Relaxed point defects in Pt3Rh3Sn2Bi4 (P-3m1)

Each is one defect in a periodic cell, named by the atoms that it adds and removes. Nearby atoms may have rearranged, and its site needn't be the most stable one. Unless it was free, the lattice is the bulk crystal's, which may come from another functional.

One Pt vacancy (Bi28Pt20Rh21Sn14), relaxed in r2SCAN+rVV10:
83
Lattice="0 0 -16.9286 8.2754 7.1667 -16.9286 10.3443 -3.5834 16.9286" pbc="T T T"
Bi 10.351 5.969 -23.973
Rh 6.198 3.57 -22.564
Sn 8.28 4.769 -21.27
Sn 12.421 4.779 -21.234
Pt 6.203 3.616 -19.842
Pt 10.373 3.622 -19.844
Bi 4.137 2.416 -18.384
Bi 8.299 2.376 -18.384
Bi 10.245 6.031 -18.365
Pt 6.252 3.621 -16.937
Pt 10.335 3.642 -16.92
Pt 14.537 3.562 -16.92
Bi 1.968 1.138 -15.492
Bi 6.207 1.194 -15.523
Bi 12.436 4.791 -15.474
Bi 8.277 4.894 -15.492
Pt 4.119 0.044 -14.013
Pt 6.254 3.578 -14.013
Pt 10.314 3.597 -14.015
Pt 14.509 3.603 -14.015
Pt 0 0 -13.948
Sn 4.14 2.396 -12.623
Sn 8.28 2.383 -12.623
Sn 12.413 2.389 -12.642
Sn 16.546 2.381 -12.587
Sn 10.354 5.972 -12.587
Rh 4.147 0.002 -11.289
Rh 8.269 0.008 -11.289
Rh 6.203 3.574 -11.289
Rh 10.351 3.569 -11.294
Rh 14.466 3.585 -11.294
Rh 0 0 -11.241
Bi 2.075 1.199 -9.884
Bi 6.207 1.194 -9.876
Bi 10.347 1.192 -9.884
Bi 14.483 1.198 -9.884
Bi 8.276 4.77 -9.884
Bi 12.41 4.777 -9.884
Rh 0 0 -8.464
Rh 4.138 -0.005 -8.464
Rh 8.279 0.003 -8.464
Rh 12.417 -0.002 -8.464
Rh 6.202 3.585 -8.464
Rh 10.341 3.58 -8.464
Rh 14.481 3.588 -8.464
Bi 12.413 2.389 -7.052
Bi 6.21 -1.193 -7.045
Bi 10.344 -1.187 -7.045
Bi 4.137 2.386 -7.045
Bi 8.273 2.391 -7.045
Bi 16.545 2.385 -7.045
Rh 0 0 -5.688
Rh 4.154 -0.001 -5.635
Rh 8.269 0.014 -5.635
Rh 12.417 0.009 -5.64
Rh 10.351 3.576 -5.64
Rh 14.472 3.582 -5.64
Sn 8.266 -2.388 -4.342
Sn 2.074 1.203 -4.342
Sn 6.207 1.194 -4.286
Sn 10.339 1.2 -4.305
Sn 14.479 1.187 -4.305
Pt 0 0 -2.98
Pt 4.111 -0.02 -2.914
Pt 8.306 -0.014 -2.914
Pt 12.366 0.006 -2.916
Pt 14.501 3.539 -2.916
Bi 6.183 -1.208 -1.455
Bi 10.343 -1.31 -1.436
Bi 12.413 2.389 -1.406
Bi 16.652 2.446 -1.436
Pt 8.285 -0.058 -0.008
Pt 4.083 0.021 -0.008
Pt 12.367 -0.037 0.008
Bi 8.375 -2.448 1.436
Bi 10.321 1.208 1.455
Bi 14.482 1.168 1.455
Pt 8.247 -0.038 2.916
Pt 12.417 -0.033 2.914
Sn 6.199 -1.196 4.305
Sn 10.34 -1.186 4.342
Rh 12.422 0.013 5.635
Bi 8.269 -2.386 7.045
